Relaxed structures from a DFT study of the reaction O-Hf(NEtMe)3* + H2 → O-HfH(NEtMe)2* + HNEtMe (co-reactant's ligand exchange; following O-H* + Hf(NEtMe)4 → O-Hf(NEtMe)3* + HNEtMe; the grafted Hf is bonded to one O and one OH of the surface) on α-cristobalite SiO2(101) with 4.9 single silanols per nm²

They can include metastable forms and reference structures, such as a clean host or a free molecule. Learned potentials proposed many of the starting structures, and made any amorphous part.

A slab (C9H41HfN3O64Si32), relaxed in r2SCAN+rVV10 with the first 40 atoms held:
150
Lattice="12.8567 0 0 -2.0524 12.6918 0 0 0 27.5" pbc="T T F"
H 7.08 2.814 6
H 3.353 5.987 6
H -0.375 9.16 6
H 8.755 12.333 6
H 1.73 0.184 6.474
H 10.859 3.357 6.474
H 7.132 6.53 6.474
H 3.405 9.703 6.474
O 5.86 1.102 7.332
O 2.133 4.275 7.332
O 11.262 7.448 7.332
O 7.535 10.621 7.332
Si 6.589 2.542 7.355
Si 2.862 5.715 7.355
Si -0.866 8.888 7.355
Si 8.264 12.061 7.355
Si 2.254 0.295 7.843
O 9.267 0.518 7.773
Si 11.383 3.467 7.843
O 5.539 3.691 7.773
Si 7.656 6.64 7.843
O 1.812 6.864 7.773
Si 3.929 9.813 7.843
O 10.941 10.037 7.773
O 0 2.816 7.898
O 9.129 5.989 7.898
O 5.402 9.162 7.898
O 1.675 12.335 7.898
Si 5.232 0.017 8.345
O 2.383 1.84 8.29
Si 1.505 3.19 8.345
O 11.512 5.013 8.29
Si 10.634 6.363 8.345
O 7.785 8.186 8.29
Si 6.907 9.536 8.345
O 4.058 11.358 8.29
O 7.806 2.577 8.414
O 4.078 5.75 8.414
O 0.351 8.923 8.414
O 9.481 12.096 8.414
Si 9.107 1.72 8.852
O 10.407 2.677 8.864
Si 5.378 4.892 8.851
O 6.679 5.85 8.863
Si 1.651 8.063 8.852
O 2.952 9.021 8.863
Si 10.782 11.238 8.853
O -0.776 12.196 8.863
O 5.219 0.687 9.811
O 1.524 3.826 9.825
O 10.66 7.001 9.825
O 6.902 10.182 9.828
O 5.201 4.306 10.345
O 1.469 7.456 10.337
O 8.933 1.144 10.355
O 10.596 10.664 10.351
O 9.198 5.338 11.237
O 1.724 11.713 11.218
Si 4.542 0.444 11.254
O 0.074 2.167 11.256
Si 0.858 3.587 11.271
Si 9.986 6.754 11.264
O 5.464 8.518 11.257
Si 6.256 9.928 11.281
O 3.547 1.651 11.642
O -0.164 4.798 11.595
O 8.964 7.958 11.594
O 5.239 11.123 11.673
Si 9.415 1.362 11.886
Si 5.671 4.527 11.879
Si 1.94 7.695 11.869
Si 11.09 10.86 11.883
O 7.14 3.909 12.144
O 3.407 7.075 12.143
O -0.3 10.245 12.121
O 10.877 0.746 12.161
O 5.804 6.096 12.233
O 2.07 9.265 12.189
O 5.751 0.474 12.335
O 9.523 2.925 12.265
O -1.661 12.425 12.27
Si 12.431 1.118 12.393
O 2.004 3.618 12.406
Si 8.684 4.299 12.377
O 11.139 6.774 12.399
Si 4.952 7.458 12.38
O 7.431 9.948 12.392
Si 1.253 10.653 12.369
Si -0.384 5.922 12.743
Si 8.753 9.084 12.74
Si 5.004 12.319 12.729
O 8.353 0.581 12.834
Si 3.334 2.776 12.804
O 4.613 3.774 12.834
O 0.88 6.927 12.826
O 10.027 10.072 12.82
O 8.911 4.982 13.842
O 1.581 11.293 13.788
O -0.194 1.789 13.861
O 5.179 8.103 13.859
H 0.714 1.764 14.198
H 6.098 1.798 14.226
O 3.017 2.131 14.24
H 9.819 4.944 14.174
O -0.722 5.205 14.167
H 6.096 8.114 14.168
O 8.413 8.365 14.164
O 4.592 11.737 14.215
H -0.302 4.357 14.346
H 8.781 7.486 14.314
H 5.077 10.999 14.6
H 2.706 8.733 14.767
H 3.722 1.753 14.871
H 7.483 11.613 15.002
H -1.07 10.326 15.059
H -0.265 12.689 15.071
H 10.461 11.485 15.223
C 6.035 1.926 15.305
H 7.598 10.982 15.383
H 5.862 2.995 15.479
Hf 2.44 11.785 15.514
H 7.012 1.672 15.739
C -1.513 11.076 15.718
C 2.38 8.54 15.791
N 4.953 1.12 15.874
H 2.264 7.461 15.899
H 1.398 8.999 15.94
C -0.505 12.182 16.011
H 4.363 8.577 16.624
N 3.562 10.517 16.644
H 11.011 10.576 16.63
N 0.74 11.713 16.611
H 1.083 0.249 16.663
H 3.933 3.513 16.778
C 3.396 9.083 16.781
H 2.688 2.291 17.044
C 4.699 1.541 17.268
C 3.66 2.648 17.386
H 5.549 10.58 17.386
H 4.696 12.129 17.39
C 4.567 11.052 17.542
H 5.649 1.87 17.712
H 3.084 8.838 17.81
H 4.366 0.685 17.864
C 0.574 11.258 17.974
H -0.107 10.4 18.055
H 3.562 2.977 18.423
H 1.536 10.951 18.388
H 4.3 10.897 18.599
H 0.166 12.056 18.615

A slab (C9H41HfN3O64Si32), relaxed in r2SCAN+rVV10 with the first 40 atoms held:
150
Lattice="12.8567 0 0 -2.0524 12.6918 0 0 0 27.5" pbc="T T F"
H 7.08 2.814 6
H 3.353 5.987 6
H -0.375 9.16 6
H 8.755 12.333 6
H 1.73 0.184 6.474
H 10.859 3.357 6.474
H 7.132 6.53 6.474
H 3.405 9.703 6.474
O 5.86 1.102 7.332
O 2.133 4.275 7.332
O 11.262 7.448 7.332
O 7.535 10.621 7.332
Si 6.589 2.542 7.355
Si 2.862 5.715 7.355
Si -0.866 8.888 7.355
Si 8.264 12.061 7.355
Si 2.254 0.295 7.843
O 9.267 0.518 7.773
Si 11.383 3.467 7.843
O 5.539 3.691 7.773
Si 7.656 6.64 7.843
O 1.812 6.864 7.773
Si 3.929 9.813 7.843
O 10.941 10.037 7.773
O 0 2.816 7.898
O 9.129 5.989 7.898
O 5.402 9.162 7.898
O 1.675 12.335 7.898
Si 5.232 0.017 8.345
O 2.383 1.84 8.29
Si 1.505 3.19 8.345
O 11.512 5.013 8.29
Si 10.634 6.363 8.345
O 7.785 8.186 8.29
Si 6.907 9.536 8.345
O 4.058 11.358 8.29
O 7.806 2.577 8.414
O 4.078 5.75 8.414
O 0.351 8.923 8.414
O 9.481 12.096 8.414
Si 9.106 1.72 8.851
O 10.407 2.676 8.865
Si 5.379 4.892 8.852
O 6.68 5.85 8.863
Si 1.651 8.064 8.85
O 2.952 9.022 8.863
Si 10.781 11.238 8.852
O -0.776 12.196 8.863
O 5.227 0.677 9.816
O 1.515 3.825 9.828
O 10.653 7.002 9.825
O 6.915 10.188 9.823
O 1.474 7.459 10.337
O 10.595 10.651 10.345
O 8.924 1.14 10.351
O 5.203 4.319 10.352
O 9.198 5.343 11.249
O 5.461 8.524 11.233
O 1.702 11.742 11.24
Si 4.54 0.462 11.26
O 0.058 2.187 11.276
Si 0.851 3.601 11.278
Si 9.978 6.762 11.265
Si 6.25 9.936 11.265
O 3.559 1.688 11.616
O -0.161 4.822 11.602
O 8.954 7.967 11.593
O 5.22 11.129 11.629
Si 9.403 1.354 11.884
Si 5.669 4.545 11.886
Si 1.941 7.716 11.867
Si 11.082 10.861 11.877
O -0.31 10.245 12.13
O 10.866 0.738 12.152
O 7.135 3.926 12.157
O 5.801 6.115 12.242
O 3.406 7.099 12.157
O 2.07 9.288 12.175
O -1.665 12.429 12.24
O 9.509 2.918 12.262
O 5.74 0.484 12.355
Si 12.417 1.114 12.391
O 2 3.633 12.412
Si 8.684 4.299 12.385
O 11.132 6.793 12.399
Si 4.954 7.481 12.374
O 7.413 9.961 12.389
Si 1.239 10.665 12.377
Si -0.386 5.951 12.744
Si 8.738 9.097 12.735
Si 4.991 12.304 12.709
O 8.338 0.567 12.826
Si 3.335 2.791 12.797
O 4.608 3.798 12.844
O 0.878 6.956 12.826
O 10.012 10.084 12.818
O 5.197 8.162 13.837
O 1.561 11.282 13.809
O -0.222 1.743 13.876
O 8.922 4.97 13.853
H 6.114 8.149 14.147
H 0.689 1.759 14.202
O 3.036 2.122 14.223
H 9.833 4.935 14.177
O -0.727 5.258 14.179
O 8.385 8.383 14.159
O 4.602 11.658 14.178
H 8.781 7.523 14.333
H 4.95 10.792 14.425
H -0.206 4.495 14.45
H 6.621 1.303 14.7
H 3.783 1.718 14.821
H 2.649 8.641 14.752
H -1.058 10.395 15.032
H 1.865 0.044 15.208
H 5.96 2.839 15.214
H 10.51 11.584 15.267
C 6.121 1.801 15.523
Hf 2.449 11.748 15.525
C -1.481 11.114 15.737
C 2.377 8.442 15.791
N 4.863 1.133 15.875
H 1.308 3.384 15.871
H 2.279 7.362 15.904
H 1.399 8.893 15.986
C -0.439 12.163 16.108
H 0.667 3.452 16.245
H 3.708 3.609 16.254
H 6.819 1.813 16.373
H 4.395 8.495 16.527
N 3.586 10.43 16.572
H 11.022 10.566 16.612
C 3.436 8.997 16.727
N 0.793 11.611 16.663
H 1.177 0.194 16.818
C 4.327 1.717 17.127
C 4.229 3.241 17.139
H 5.631 10.553 17.135
H 5.208 3.72 17.182
H 4.727 12.068 17.25
H 3.337 1.29 17.293
C 4.649 10.982 17.388
H 3.176 8.759 17.772
H 4.953 1.402 17.979
H 3.668 3.557 18.02
H -0.066 10.194 17.995
C 0.622 11.049 17.985
H 1.583 10.706 18.371
H 4.48 10.801 18.46
H 0.22 11.797 18.686

A slab (C9H41HfN3O64Si32), relaxed in r2SCAN+rVV10 with the first 40 atoms held:
150
Lattice="12.8567 0 0 -2.0524 12.6918 0 0 0 27.5" pbc="T T F"
H 7.08 2.814 6
H 3.353 5.987 6
H -0.375 9.16 6
H 8.755 12.333 6
H 1.73 0.184 6.474
H 10.859 3.357 6.474
H 7.132 6.53 6.474
H 3.405 9.703 6.474
O 5.86 1.102 7.332
O 2.133 4.275 7.332
O 11.262 7.448 7.332
O 7.535 10.621 7.332
Si 6.589 2.542 7.355
Si 2.862 5.715 7.355
Si -0.866 8.888 7.355
Si 8.264 12.061 7.355
Si 2.254 0.295 7.843
O 9.267 0.518 7.773
Si 11.383 3.467 7.843
O 5.539 3.691 7.773
Si 7.656 6.64 7.843
O 1.812 6.864 7.773
Si 3.929 9.813 7.843
O 10.941 10.037 7.773
O 0 2.816 7.898
O 9.129 5.989 7.898
O 5.402 9.162 7.898
O 1.675 12.335 7.898
Si 5.232 0.017 8.345
O 2.383 1.84 8.29
Si 1.505 3.19 8.345
O 11.512 5.013 8.29
Si 10.634 6.363 8.345
O 7.785 8.186 8.29
Si 6.907 9.536 8.345
O 4.058 11.358 8.29
O 7.806 2.577 8.414
O 4.078 5.75 8.414
O 0.351 8.923 8.414
O 9.481 12.096 8.414
Si 1.651 8.063 8.85
Si 9.106 1.72 8.851
O 10.407 2.676 8.865
Si 5.379 4.892 8.852
O 6.68 5.85 8.863
O 2.952 9.022 8.863
Si 10.781 11.237 8.852
O -0.777 12.196 8.863
O 5.22 0.685 9.813
O 1.516 3.824 9.829
O 10.655 7.004 9.824
O 6.913 10.186 9.825
O 1.475 7.457 10.336
O 10.595 10.649 10.344
O 8.927 1.139 10.35
O 5.204 4.315 10.351
O 9.206 5.338 11.245
O 5.474 8.514 11.238
O 1.71 11.729 11.224
Si 4.541 0.454 11.258
O 0.071 2.18 11.28
Si 0.859 3.597 11.282
Si 9.983 6.759 11.263
Si 6.259 9.927 11.271
O 3.556 1.667 11.644
O -0.157 4.814 11.61
O 8.956 7.96 11.594
O 5.229 11.116 11.649
Si 9.412 1.351 11.881
Si 5.676 4.535 11.885
Si 1.948 7.709 11.865
Si 11.089 10.854 11.876
O 10.875 0.732 12.144
O 7.145 3.917 12.15
O 3.414 7.091 12.149
O -0.302 10.237 12.121
O 5.807 6.104 12.243
O 2.078 9.281 12.174
O -1.657 12.421 12.242
O 5.75 0.469 12.342
O 9.522 2.915 12.259
Si 12.426 1.106 12.392
O 2.011 3.632 12.412
Si 8.693 4.294 12.381
O 11.139 6.792 12.394
Si 4.961 7.47 12.375
O 7.426 9.955 12.391
Si 1.247 10.659 12.366
Si -0.382 5.949 12.746
Si 8.748 9.089 12.738
Si 5.003 12.302 12.715
O 8.348 0.568 12.825
Si 3.34 2.787 12.813
O 4.621 3.784 12.843
O 0.886 6.95 12.825
O 10.025 10.073 12.819
O 8.928 4.966 13.849
O 5.198 8.146 13.841
O 1.57 11.288 13.792
O -0.219 1.731 13.879
H 0.691 1.758 14.204
O 3.032 2.146 14.249
H 9.84 4.933 14.172
O -0.731 5.267 14.183
H 6.114 8.136 14.152
O 8.398 8.375 14.163
O 4.61 11.686 14.197
H 8.789 7.512 14.332
H 6.319 1.546 14.369
H -0.199 4.52 14.472
H 4.969 10.832 14.468
H 2.664 8.644 14.74
H 3.763 1.741 14.872
H -1.096 10.437 15.047
H 1.886 0.065 15.191
H 10.505 11.664 15.278
C 6.082 1.83 15.39
H 5.939 2.914 15.371
Hf 2.456 11.752 15.507
C -1.495 11.174 15.747
H 1.305 3.44 15.825
C 2.377 8.448 15.776
N 4.879 1.139 15.864
H 2.273 7.369 15.89
H 6.959 1.62 16.02
H 1.399 8.903 15.959
C -0.424 12.2 16.099
H 0.688 3.52 16.238
H 3.625 3.497 16.499
H 4.387 8.497 16.538
N 3.582 10.434 16.564
H 10.999 10.645 16.63
N 0.799 11.624 16.649
C 3.427 9.002 16.724
H 1.217 0.249 16.805
C 4.505 1.641 17.205
H 5.218 3.714 17.234
H 5.613 10.56 17.175
C 4.287 3.15 17.294
H 4.708 12.076 17.256
C 4.626 10.991 17.402
H 3.588 1.129 17.501
H 3.153 8.768 17.766
H 5.277 1.356 17.939
H -0.063 10.191 17.962
C 0.62 11.051 17.965
H 3.821 3.39 18.252
H 1.579 10.712 18.358
H 4.432 10.818 18.471
H 0.205 11.79 18.668

A slab (C9H41HfN3O64Si32), relaxed in r2SCAN+rVV10 with the first 40 atoms held:
150
Lattice="12.8567 0 0 -2.0524 12.6918 0 0 0 27.5" pbc="T T F"
H 7.08 2.814 6
H 3.353 5.987 6
H -0.375 9.16 6
H 8.755 12.333 6
H 1.73 0.184 6.474
H 10.859 3.357 6.474
H 7.132 6.53 6.474
H 3.405 9.703 6.474
O 5.86 1.102 7.332
O 2.133 4.275 7.332
O 11.262 7.448 7.332
O 7.535 10.621 7.332
Si 6.589 2.542 7.355
Si 2.862 5.715 7.355
Si -0.866 8.888 7.355
Si 8.264 12.061 7.355
Si 2.254 0.294 7.843
O 9.266 0.518 7.774
Si 11.383 3.467 7.843
O 5.539 3.691 7.774
Si 7.656 6.64 7.843
O 1.812 6.864 7.774
Si 3.929 9.813 7.843
O 10.942 10.037 7.774
O 0 2.816 7.898
O 9.129 5.989 7.898
O 5.402 9.162 7.898
O 1.675 12.335 7.898
Si 5.232 0.017 8.345
O 2.383 1.84 8.29
Si 1.505 3.19 8.345
O 11.512 5.013 8.29
Si 10.634 6.363 8.345
O 7.785 8.186 8.29
Si 6.907 9.536 8.345
O 4.058 11.358 8.29
O 7.806 2.577 8.414
O 4.078 5.75 8.414
O 0.351 8.923 8.414
O 9.48 12.096 8.414
Si 9.107 1.719 8.851
O 10.406 2.677 8.864
Si 5.378 4.892 8.852
O 6.679 5.85 8.863
Si 1.652 8.064 8.851
O 2.952 9.022 8.863
Si 10.782 11.239 8.851
O -0.776 12.197 8.863
O 5.224 0.687 9.811
O 1.527 3.831 9.824
O 10.644 6.998 9.829
O 6.907 10.186 9.825
O 8.938 1.127 10.348
O 5.198 4.309 10.348
O 1.474 7.458 10.337
O 10.596 10.661 10.347
O 5.471 8.52 11.248
O 1.723 11.724 11.222
Si 4.547 0.452 11.255
O 0.065 2.185 11.252
Si 0.859 3.598 11.268
O 9.186 5.359 11.274
Si 9.981 6.769 11.279
Si 6.255 9.933 11.274
O 3.555 1.662 11.637
O -0.156 4.814 11.591
O 8.975 7.985 11.621
O 5.229 11.124 11.657
Si 9.419 1.355 11.879
Si 5.671 4.529 11.881
Si 1.947 7.705 11.867
Si -1.759 10.874 11.874
O 7.136 3.903 12.146
O 3.413 7.088 12.149
O -0.298 10.248 12.116
O 10.883 0.744 12.163
O 9.525 2.922 12.233
O 5.805 6.099 12.233
O 2.076 9.277 12.179
O -1.642 12.442 12.24
O 5.755 0.477 12.338
Si 12.435 1.125 12.385
O 2.004 3.622 12.405
Si 8.68 4.289 12.389
O 11.146 6.787 12.402
Si 4.962 7.465 12.377
O 7.424 9.966 12.391
Si 1.253 10.659 12.366
Si -0.377 5.936 12.739
Si 5.006 12.313 12.722
O 8.353 0.577 12.826
Si 3.335 2.781 12.803
O 4.611 3.782 12.84
O 0.886 6.942 12.826
Si 8.755 9.125 12.752
O 10.032 10.108 12.824
O 5.2 8.126 13.849
O 1.574 11.291 13.791
O -0.177 1.782 13.857
O 8.9 4.913 13.876
H 0.74 1.776 14.17
O 3.011 2.13 14.235
H 9.813 4.912 14.193
O -0.706 5.216 14.166
H 6.112 8.102 14.169
O 8.396 8.461 14.195
O 4.609 11.708 14.205
H 6.112 1.719 14.264
H -0.288 4.365 14.338
H 8.982 7.781 14.541
H 4.994 10.874 14.501
H 2.652 8.66 14.722
H 3.71 1.73 14.861
H -1.112 10.447 15.028
H 1.87 0.066 15.212
C 6.029 1.856 15.34
H 10.486 11.663 15.282
H 5.882 2.93 15.5
H 11.119 7.291 15.497
Hf 2.448 11.732 15.52
H 10.948 8 15.647
C -1.513 11.169 15.742
H 6.988 1.581 15.799
C 2.366 8.45 15.755
N 4.91 1.083 15.891
H 2.259 7.369 15.851
H 1.389 8.904 15.946
C -0.442 12.188 16.112
H 4.376 8.473 16.513
N 3.589 10.417 16.572
H 10.983 10.625 16.617
H 4.199 3.624 16.749
C 3.42 8.983 16.708
N 0.78 11.602 16.653
H 1.2 0.226 16.829
H 2.771 2.604 16.925
H 5.623 10.492 17.18
C 4.63 1.55 17.266
C 3.766 2.805 17.326
H 4.746 12.025 17.291
C 4.645 10.941 17.417
H 3.147 8.735 17.748
H 4.128 0.755 17.822
H 5.587 1.737 17.777
H -0.101 10.183 17.97
C 0.603 11.026 17.967
H 1.558 10.658 18.345
H 3.659 3.142 18.359
H 4.451 10.75 18.483
H 0.218 11.77 18.681

A slab (C9H39HfN3O64Si32), relaxed in r2SCAN+rVV10 with the first 40 atoms held:
148
Lattice="12.8567 0 0 -2.0524 12.6918 0 0 0 27.5" pbc="T T F"
H 7.08 2.814 6
H 3.353 5.987 6
H -0.375 9.16 6
H 8.755 12.333 6
H 1.73 0.184 6.474
H 10.859 3.357 6.474
H 7.132 6.53 6.474
H 3.405 9.703 6.474
O 5.86 1.102 7.332
O 2.133 4.275 7.332
O 11.262 7.448 7.332
O 7.535 10.621 7.332
Si 6.589 2.542 7.355
Si 2.862 5.715 7.355
Si -0.866 8.888 7.355
Si 8.264 12.061 7.355
Si 2.254 0.294 7.843
O 9.266 0.518 7.774
Si 11.383 3.467 7.843
O 5.539 3.691 7.774
Si 7.656 6.64 7.843
O 1.812 6.864 7.774
Si 3.929 9.813 7.843
O 10.942 10.037 7.774
O 0 2.816 7.898
O 9.129 5.989 7.898
O 5.402 9.162 7.898
O 1.675 12.335 7.898
Si 5.232 0.017 8.345
O 2.383 1.84 8.29
Si 1.505 3.19 8.345
O 11.512 5.013 8.29
Si 10.634 6.363 8.345
O 7.785 8.186 8.29
Si 6.907 9.536 8.345
O 4.058 11.358 8.29
O 7.806 2.577 8.414
O 4.078 5.75 8.414
O 0.351 8.923 8.414
O 9.48 12.096 8.414
Si 9.107 1.719 8.852
O 10.407 2.676 8.865
Si 5.379 4.893 8.852
O 6.68 5.85 8.863
Si 1.651 8.063 8.852
O 2.952 9.02 8.863
Si 10.781 11.238 8.852
O -0.776 12.196 8.863
O 5.221 0.688 9.811
O 1.526 3.82 9.83
O 10.654 7.001 9.826
O 6.912 10.185 9.825
O 1.468 7.461 10.34
O 10.587 10.66 10.347
O 8.931 1.138 10.352
O 5.202 4.321 10.353
O 9.203 5.336 11.247
O 5.475 8.51 11.24
O 1.724 11.71 11.211
Si 4.545 0.441 11.254
O 0.067 2.168 11.261
Si 0.86 3.582 11.275
Si 9.985 6.754 11.267
Si 6.258 9.925 11.272
O 3.551 1.648 11.646
O -0.155 4.799 11.599
O 8.962 7.956 11.603
O 5.228 11.113 11.652
Si 9.408 1.351 11.886
Si 5.672 4.537 11.888
Si 1.941 7.7 11.872
Si 11.085 10.857 11.877
O 3.41 7.082 12.141
O -0.305 10.238 12.105
O 10.873 0.738 12.159
O 7.139 3.917 12.152
O 2.069 9.268 12.199
O 5.752 0.467 12.335
O 9.516 2.915 12.263
O 5.8 6.103 12.26
O -1.661 12.423 12.261
Si 12.425 1.111 12.392
O 2.003 3.603 12.416
Si 8.687 4.294 12.384
O 11.144 6.778 12.397
Si 4.953 7.471 12.377
O 7.426 9.952 12.39
Si 1.244 10.653 12.359
Si -0.381 5.925 12.743
Si 8.748 9.089 12.743
Si 5.001 12.297 12.722
O 8.344 0.566 12.828
Si 3.341 2.772 12.808
O 4.615 3.775 12.838
O 0.884 6.929 12.829
O 10.025 10.072 12.82
O 5.176 8.159 13.842
O 1.552 11.3 13.78
O -0.202 1.771 13.865
O 8.921 4.964 13.852
H 0.706 1.751 14.2
H 6.145 1.754 14.235
O 3.038 2.126 14.249
H 9.832 4.933 14.176
O -0.726 5.213 14.168
H 6.088 8.15 14.163
O 8.394 8.384 14.17
O 4.606 11.674 14.196
H -0.289 4.378 14.364
H 8.799 7.531 14.358
H 4.893 10.777 14.413
H 3.747 1.751 14.865
H 1.793 0.021 15.12
H -1.113 10.369 15.061
C 6.088 1.881 15.315
H 10.442 11.551 15.261
H 5.918 2.95 15.489
Hf 2.417 11.771 15.506
H 7.066 1.626 15.744
C -1.536 11.112 15.74
N 5.01 1.074 15.889
H 2.009 8.961 15.963
H 3.635 8.279 16.09
C -0.503 12.19 16.051
C 2.944 9.009 16.532
N 3.493 10.355 16.479
H 10.985 10.598 16.642
N 0.736 11.682 16.63
H 1.107 0.252 16.723
H 5.483 9.736 16.749
H 4.102 3.507 16.807
H 5.205 11.474 16.852
H 2.794 2.349 17.056
C 4.783 10.5 17.131
C 4.764 1.494 17.285
C 3.782 2.652 17.406
H 2.708 8.687 17.554
H 5.725 1.766 17.743
H 4.377 0.649 17.863
C 0.575 11.211 17.988
H -0.134 10.376 18.065
H 3.696 2.979 18.444
H 1.533 10.866 18.381
H 0.206 12.012 18.648
C 4.729 10.409 18.653
H 4.341 9.444 18.983
H 5.726 10.53 19.08
H 4.084 11.192 19.058

A slab (C6H32HfN2O64Si32), relaxed in r2SCAN+rVV10 with the first 40 atoms held:
137
Lattice="12.8567 0 0 -2.0524 12.6918 0 0 0 27.5" pbc="T T F"
H 7.08 2.814 6
H 3.353 5.987 6
H -0.375 9.16 6
H 8.755 12.333 6
H 1.73 0.184 6.474
H 10.859 3.357 6.474
H 7.132 6.53 6.474
H 3.405 9.703 6.474
O 5.86 1.102 7.332
O 2.133 4.275 7.332
O 11.262 7.448 7.332
O 7.535 10.621 7.332
Si 6.589 2.542 7.355
Si 2.862 5.715 7.355
Si -0.866 8.888 7.355
Si 8.264 12.061 7.355
Si 2.254 0.295 7.843
O 9.267 0.518 7.773
Si 11.383 3.467 7.843
O 5.539 3.691 7.773
Si 7.656 6.64 7.843
O 1.812 6.864 7.773
Si 3.929 9.813 7.843
O 10.941 10.037 7.773
O 0 2.816 7.898
O 9.129 5.989 7.898
O 5.402 9.162 7.898
O 1.675 12.335 7.898
Si 5.232 0.017 8.345
O 2.383 1.84 8.29
Si 1.505 3.19 8.345
O 11.512 5.013 8.29
Si 10.634 6.363 8.345
O 7.785 8.186 8.29
Si 6.907 9.536 8.345
O 4.058 11.358 8.29
O 7.806 2.577 8.414
O 4.078 5.75 8.414
O 0.351 8.923 8.414
O 9.481 12.096 8.414
Si 5.379 4.893 8.85
Si 1.651 8.062 8.85
Si 9.106 1.719 8.854
O 10.407 2.676 8.864
O 6.68 5.85 8.862
O 2.951 9.022 8.863
Si 10.779 11.237 8.853
O -0.775 12.192 8.864
O 5.224 0.668 9.821
O 1.527 3.824 9.828
O 10.663 7.011 9.82
O 6.914 10.191 9.822
O 5.203 4.318 10.348
O 1.472 7.445 10.332
O 10.57 10.663 10.348
O 8.929 1.149 10.359
O 9.215 5.343 11.23
O 5.455 8.543 11.239
Si 4.556 0.453 11.272
O 0.088 2.16 11.259
Si 0.864 3.583 11.275
Si 9.994 6.763 11.26
Si 6.256 9.948 11.27
O 1.72 11.731 11.274
O 3.568 1.675 11.632
O -0.161 4.79 11.602
O 8.969 7.965 11.594
O 5.245 11.154 11.643
Si 9.414 1.366 11.891
Si 5.686 4.552 11.876
Si 1.946 7.687 11.861
Si 11.074 10.851 11.877
O 7.152 3.932 12.135
O 3.417 7.081 12.141
O -0.317 10.22 12.077
O 10.879 0.748 12.15
O 5.819 6.124 12.225
O 2.068 9.26 12.17
O 9.529 2.931 12.266
O -1.66 12.415 12.266
O 5.756 0.493 12.362
Si 12.433 1.109 12.39
O 2.011 3.619 12.414
Si 8.698 4.31 12.374
O 11.152 6.784 12.39
Si 4.96 7.482 12.367
O 7.426 9.958 12.387
Si 1.225 10.627 12.367
Si -0.38 5.923 12.742
Si 8.744 9.087 12.741
Si 5.008 12.325 12.731
O 8.354 0.589 12.844
Si 3.358 2.8 12.79
O 4.626 3.805 12.835
O 0.892 6.919 12.822
O 10.021 10.073 12.835
O 8.927 5.003 13.833
O 5.193 8.152 13.837
O 1.492 11.199 13.832
O -0.197 1.776 13.86
H 0.707 1.745 14.205
O 3.056 2.147 14.236
H 9.832 4.958 14.172
O -0.728 5.219 14.17
H 6.107 8.132 14.155
O 8.383 8.362 14.157
O 4.613 11.653 14.185
H 8.747 7.482 14.307
H -0.298 4.38 14.368
H 4.984 10.791 14.413
H 3.787 1.701 14.731
H 2.666 8.479 14.854
H -0.261 12.593 15.18
H 4.904 0.837 15.446
Hf 2.452 11.682 15.474
C 2.455 8.307 15.913
H 2.42 7.229 16.07
H 1.467 8.717 16.14
H -1.172 11.651 16.349
C -0.363 12.393 16.253
N 3.569 10.38 16.534
H 0.349 1.372 16.553
H 4.501 8.499 16.557
N 0.885 11.805 16.733
C 3.524 8.957 16.773
H 2.059 1.748 16.851
C 1.285 0.988 16.966
H 5.575 10.834 17.089
H 4.46 12.198 17.106
C 4.536 11.116 17.317
H 3.321 8.761 17.839
H 1.124 0.82 18.032
C 0.781 11.308 18.091
H -0.093 10.649 18.201
H 1.672 10.734 18.347
H 4.38 10.993 18.398
H 0.677 12.113 18.828
